Relaxed structures: Im-3m Cr(110) on Pm-3m Ni3Si(110)

4 cells of Cr(110) on 3 of Ni3Si(110), with [001] along [1-11]; the film is strained by +1.5% and +1.5% in the plane and −1.6% along its normal. The learned potential PET-MAD placed the film on the substrate, for up to three pairs of terminations. DFT then relaxed up to 6 Å on each side of the interface, with the rest of the substrate held and the rest of the film rigid, and the same atoms of each slab alone.

The interface (Cr48Ni45Si15), relaxed in r2SCAN+rVV10:
108
Lattice="3.4579 4.8902 0 -6.9158 4.8902 0 0 0 38.4" pbc="T T F"
Ni -0.001 0.004 7.695
Ni -3.458 4.894 7.695
Ni -0.001 4.894 7.695
Si -3.457 2.448 7.793
Si 0.001 2.448 7.793
Si -3.457 7.338 7.793
Ni -1.729 1.234 8.803
Ni -1.73 3.662 8.803
Ni 1.728 3.662 8.803
Ni -5.187 6.124 8.803
Ni -1.729 6.124 8.803
Ni -1.73 8.552 8.803
Si 0.002 0.002 10.058
Ni -3.458 2.447 10.109
Ni 0 2.447 10.109
Si -3.456 4.892 10.058
Si 0.002 4.892 10.058
Ni -3.458 7.337 10.109
Ni -5.187 3.673 11.283
Ni -1.729 3.673 11.283
Ni 1.729 3.673 11.283
Ni -5.187 6.108 11.283
Ni -1.729 6.108 11.283
Ni 1.728 6.108 11.283
Ni 0 0 12.504
Si -3.458 2.445 12.504
Si 0 2.445 12.504
Ni -3.458 4.89 12.504
Ni 0 4.89 12.504
Si -3.458 7.335 12.504
Ni -5.188 3.669 13.72
Ni -1.732 3.674 13.709
Ni 1.731 3.666 13.708
Ni -5.185 6.11 13.721
Ni -1.732 6.113 13.709
Ni 1.73 6.105 13.709
Ni -0.012 2.451 14.928
Ni 0.01 7.327 14.93
Si -3.465 4.897 14.96
Si -0.001 4.889 14.966
Ni -3.458 7.334 14.955
Si -3.453 9.771 14.956
Ni -1.709 1.218 16.14
Ni -1.753 3.671 16.14
Ni 1.722 3.651 16.131
Ni -1.722 6.125 16.131
Ni -5.156 3.652 16.155
Ni -5.221 6.128 16.157
Si -0.039 2.481 17.424
Ni 0.001 4.886 17.364
Ni -3.469 4.96 17.373
Si 0.031 7.302 17.425
Ni -3.454 9.712 17.365
Si -3.456 7.33 17.515
Ni 1.7 3.642 18.54
Ni -1.797 3.672 18.549
Ni -1.693 6.132 18.541
Ni -1.667 1.214 18.552
Ni -5.125 3.67 18.562
Ni -5.269 6.108 18.563
Cr -3.147 2.42 20.325
Cr -0.39 2.472 20.336
Cr -6.596 4.859 20.316
Cr -3.864 4.921 20.328
Cr -1.309 4.891 20.549
Cr 1.207 4.886 20.529
Cr -2.257 7.323 20.537
Cr -4.76 7.344 20.557
Cr -1.343 1.234 22.468
Cr -4.807 3.679 22.472
Cr -2.21 3.653 22.475
Cr 0.392 3.659 22.537
Cr -5.663 6.098 22.479
Cr -3.073 6.097 22.54
Cr -0.489 6.122 22.533
Cr -3.939 8.574 22.536
Cr -3.074 2.447 24.571
Cr -0.482 2.441 24.572
Cr -6.531 4.894 24.574
Cr -3.94 4.885 24.575
Cr -1.346 4.885 24.581
Cr 1.248 4.894 24.58
Cr -4.803 7.332 24.58
Cr -2.211 7.338 24.58
Cr -1.346 1.222 26.647
Cr -4.803 3.667 26.647
Cr -2.21 3.667 26.647
Cr 0.383 3.667 26.647
Cr -5.668 6.112 26.647
Cr -3.074 6.112 26.647
Cr -0.481 6.112 26.647
Cr -3.939 8.557 26.647
Cr -3.075 2.444 28.699
Cr -0.481 2.444 28.699
Cr -6.532 4.889 28.699
Cr -3.939 4.889 28.699
Cr -1.346 4.889 28.699
Cr 1.248 4.889 28.699
Cr -4.803 7.334 28.699
Cr -2.21 7.334 28.699
Cr -1.346 1.222 30.752
Cr -4.803 3.667 30.752
Cr -2.21 3.667 30.752
Cr 0.383 3.667 30.752
Cr -5.668 6.112 30.752
Cr -3.074 6.112 30.752
Cr -0.481 6.112 30.752
Cr -3.939 8.557 30.752

The strained slab of Im-3m Cr(110) alone (Cr48), relaxed in r2SCAN+rVV10:
48
Lattice="3.4579 4.8902 0 -6.9158 4.8902 0 0 0 24" pbc="T T F"
Cr -3.077 2.444 6.843
Cr -0.484 2.444 6.843
Cr -6.535 4.889 6.843
Cr -3.942 4.889 6.843
Cr -1.348 4.889 6.843
Cr 1.245 4.889 6.843
Cr -4.806 7.334 6.843
Cr -2.213 7.334 6.843
Cr -1.348 1.222 8.902
Cr -4.806 3.667 8.902
Cr -2.213 3.667 8.902
Cr 0.381 3.667 8.902
Cr -5.671 6.112 8.902
Cr -3.077 6.112 8.902
Cr -0.484 6.112 8.902
Cr -3.942 8.557 8.902
Cr -3.077 2.444 10.963
Cr -0.484 2.444 10.963
Cr -6.535 4.889 10.963
Cr -3.942 4.889 10.963
Cr -1.348 4.889 10.963
Cr 1.245 4.889 10.963
Cr -4.806 7.334 10.963
Cr -2.213 7.334 10.963
Cr -1.348 1.222 13.026
Cr -4.806 3.667 13.026
Cr -2.213 3.667 13.026
Cr 0.381 3.667 13.026
Cr -5.671 6.112 13.026
Cr -3.077 6.112 13.026
Cr -0.484 6.112 13.026
Cr -3.942 8.557 13.026
Cr -3.077 2.444 15.079
Cr -0.484 2.444 15.079
Cr -6.535 4.889 15.079
Cr -3.942 4.889 15.079
Cr -1.348 4.889 15.079
Cr 1.245 4.889 15.079
Cr -4.806 7.334 15.079
Cr -2.213 7.334 15.079
Cr -1.348 1.222 17.131
Cr -4.806 3.667 17.131
Cr -2.213 3.667 17.131
Cr 0.381 3.667 17.131
Cr -5.671 6.112 17.131
Cr -3.077 6.112 17.131
Cr -0.484 6.112 17.131
Cr -3.942 8.557 17.131

The interface (Cr48Ni45Si15), relaxed in r2SCAN+rVV10:
108
Lattice="3.4579 4.8902 0 -6.9158 4.8902 0 0 0 36" pbc="T T F"
Ni -5.185 3.703 6.514
Ni -1.727 3.703 6.514
Ni 1.731 3.703 6.514
Ni -5.186 6.084 6.515
Ni -1.728 6.084 6.515
Ni 1.73 6.084 6.515
Si 0.003 0.003 7.573
Si -3.455 4.893 7.573
Si 0.003 4.893 7.573
Ni -3.457 2.448 7.655
Ni 0.001 2.448 7.655
Ni -3.457 7.338 7.655
Ni -1.729 1.224 8.875
Ni -5.186 3.669 8.877
Ni -1.728 3.669 8.877
Ni 1.73 3.669 8.877
Ni -5.187 6.115 8.875
Ni -1.729 6.115 8.875
Ni 0 0.001 10.068
Si -3.455 2.446 10.069
Si 0.002 2.446 10.069
Ni -3.458 4.891 10.068
Ni 0 4.891 10.068
Si -3.455 7.337 10.069
Ni -1.729 1.223 11.288
Ni -5.187 3.668 11.288
Ni -1.729 3.668 11.288
Ni 1.729 3.668 11.288
Ni -5.187 6.113 11.288
Ni -1.729 6.113 11.288
Ni -3.458 2.445 12.508
Ni -0.002 2.437 12.506
Si -3.457 4.89 12.488
Si 0 4.89 12.487
Ni -3.455 7.343 12.505
Si -3.458 9.779 12.488
Ni -1.733 1.227 13.749
Ni -1.721 3.667 13.737
Ni 1.716 3.672 13.716
Ni -5.172 6.106 13.715
Ni -1.739 6.113 13.736
Ni -1.722 8.552 13.751
Si -0.003 2.446 14.92
Ni -6.914 4.889 14.907
Ni -3.443 4.868 14.936
Ni -0.014 4.912 14.932
Si -3.453 7.337 14.92
Si -0.001 7.335 14.912
Ni 1.724 3.677 16.144
Ni -5.183 6.106 16.144
Ni -5.194 3.683 16.249
Ni -1.71 3.655 16.229
Ni -1.743 6.128 16.23
Ni 1.738 6.1 16.241
Si -3.436 4.92 17.246
Si -0.017 4.864 17.244
Si 3.456 4.89 17.218
Ni -3.455 2.446 17.351
Ni 0.094 2.423 17.354
Ni -3.551 7.357 17.352
Cr -1.373 3.63 19.11
Cr 1.366 3.688 19.116
Cr -4.812 6.094 19.12
Cr -2.076 6.154 19.109
Cr -0.454 1.193 19.32
Cr -3.939 3.698 19.334
Cr 0.49 6.084 19.333
Cr -2.994 8.591 19.32
Cr -2.158 2.454 21.308
Cr 0.436 2.456 21.257
Cr -5.616 4.907 21.323
Cr -3.021 4.908 21.267
Cr -0.427 4.874 21.266
Cr 2.168 4.875 21.323
Cr -3.884 7.327 21.257
Cr -1.29 7.328 21.308
Cr -0.427 1.226 23.366
Cr -3.886 3.673 23.363
Cr -1.292 3.67 23.357
Cr 1.3 3.664 23.36
Cr -4.748 6.119 23.361
Cr -2.155 6.112 23.357
Cr 0.439 6.109 23.363
Cr -3.02 8.557 23.366
Cr -2.156 2.446 25.433
Cr 0.438 2.446 25.433
Cr -5.614 4.891 25.433
Cr -3.02 4.891 25.433
Cr -0.427 4.891 25.433
Cr 2.166 4.891 25.433
Cr -3.885 7.336 25.433
Cr -1.291 7.336 25.433
Cr -0.427 1.223 27.486
Cr -3.885 3.668 27.486
Cr -1.291 3.668 27.486
Cr 1.302 3.668 27.486
Cr -4.749 6.113 27.486
Cr -2.156 6.113 27.486
Cr 0.438 6.113 27.486
Cr -3.02 8.558 27.486
Cr -2.156 2.446 29.538
Cr 0.438 2.446 29.538
Cr -5.614 4.891 29.538
Cr -3.02 4.891 29.538
Cr -0.427 4.891 29.538
Cr 2.166 4.891 29.538
Cr -3.885 7.336 29.538
Cr -1.291 7.336 29.538

The interface (Cr48Ni45Si15), relaxed in r2SCAN+rVV10:
108
Lattice="3.4579 4.8902 0 -6.9158 4.8902 0 0 0 38.4" pbc="T T F"
Ni -5.186 4.085 7.409
Ni -1.728 4.085 7.409
Ni 1.73 4.085 7.409
Ni -3.457 2.481 8.388
Ni 0.001 2.481 8.388
Ni -3.457 7.371 8.388
Si 0.001 0.057 8.491
Si -3.457 4.947 8.491
Si 0.001 4.947 8.491
Ni -5.187 6.068 9.518
Ni -1.729 6.068 9.518
Ni 1.728 6.068 9.518
Ni -1.729 3.602 9.684
Ni 1.729 3.602 9.684
Ni -1.729 8.492 9.684
Ni -0.001 0.012 10.85
Si 0.002 2.437 10.827
Ni -3.459 4.903 10.85
Ni -0.001 4.903 10.85
Si -3.455 7.327 10.827
Si 0.002 7.327 10.827
Ni -1.729 1.244 12.029
Ni -5.187 6.135 12.029
Ni -1.729 6.135 12.029
Ni -5.187 3.684 12.078
Ni -1.729 3.684 12.078
Ni 1.729 3.684 12.078
Si 0 0 13.271
Ni -3.458 2.445 13.271
Ni 0 2.445 13.271
Si -3.458 4.89 13.271
Si 0 4.89 13.271
Ni -3.458 7.335 13.271
Ni 1.766 3.645 14.527
Ni -5.207 3.685 14.478
Ni -1.738 3.656 14.469
Ni -5.212 6.124 14.461
Ni -1.685 6.135 14.499
Ni 1.709 6.095 14.5
Ni -3.428 4.971 15.617
Si -0.06 2.446 15.742
Si -3.462 2.465 15.675
Ni -0.013 4.791 15.707
Ni -0.011 0.048 15.761
Si -3.393 7.365 15.791
Ni -1.826 3.609 16.889
Ni -5.069 3.669 16.866
Ni -5.222 6.197 16.864
Ni 1.79 3.683 16.994
Ni -1.566 6.127 16.998
Ni 1.534 6.103 16.983
Si -3.465 5.248 17.854
Si 3.025 5.029 18.45
Si 0.356 4.768 18.502
Ni -3.166 7.555 18.506
Ni -3.562 2.52 18.566
Ni -1.039 2.342 18.858
Ni 1.319 2.398 18.931
Ni -1.785 4.642 19.017
Ni -5.233 4.724 18.966
Cr -3.714 5.994 20.628
Cr 2.344 3.598 20.684
Cr -1.065 6.043 20.728
Cr 1.463 5.98 20.675
Cr 0.532 1.091 20.793
Cr -2.898 3.516 20.763
Cr -0.222 3.571 20.794
Cr -1.992 8.344 20.821
Cr -1.144 2.334 22.802
Cr 1.463 2.323 22.783
Cr -4.598 4.768 22.792
Cr -2.007 4.78 22.783
Cr 0.601 4.783 22.802
Cr 3.175 4.767 22.804
Cr -2.877 7.206 22.793
Cr -0.265 7.21 22.818
Cr 0.587 1.106 24.865
Cr 2.315 3.548 24.867
Cr -2.871 3.554 24.87
Cr -0.276 3.553 24.865
Cr -3.738 5.994 24.864
Cr -1.144 5.995 24.868
Cr 1.454 5.998 24.873
Cr -2.007 8.439 24.867
Cr -1.144 2.329 26.945
Cr 1.45 2.329 26.945
Cr -4.601 4.774 26.945
Cr -2.008 4.774 26.945
Cr 0.585 4.774 26.945
Cr 3.179 4.774 26.945
Cr -2.872 7.219 26.945
Cr -0.279 7.219 26.945
Cr 0.585 1.107 28.997
Cr -2.872 3.552 28.997
Cr -0.279 3.552 28.997
Cr 2.314 3.552 28.997
Cr -3.737 5.997 28.997
Cr -1.144 5.997 28.997
Cr 1.45 5.997 28.997
Cr -2.008 8.442 28.997
Cr -1.144 2.329 31.049
Cr 1.45 2.329 31.049
Cr -4.601 4.774 31.049
Cr -2.008 4.774 31.049
Cr 0.585 4.774 31.049
Cr 3.179 4.774 31.049
Cr -2.872 7.219 31.049
Cr -0.279 7.219 31.049
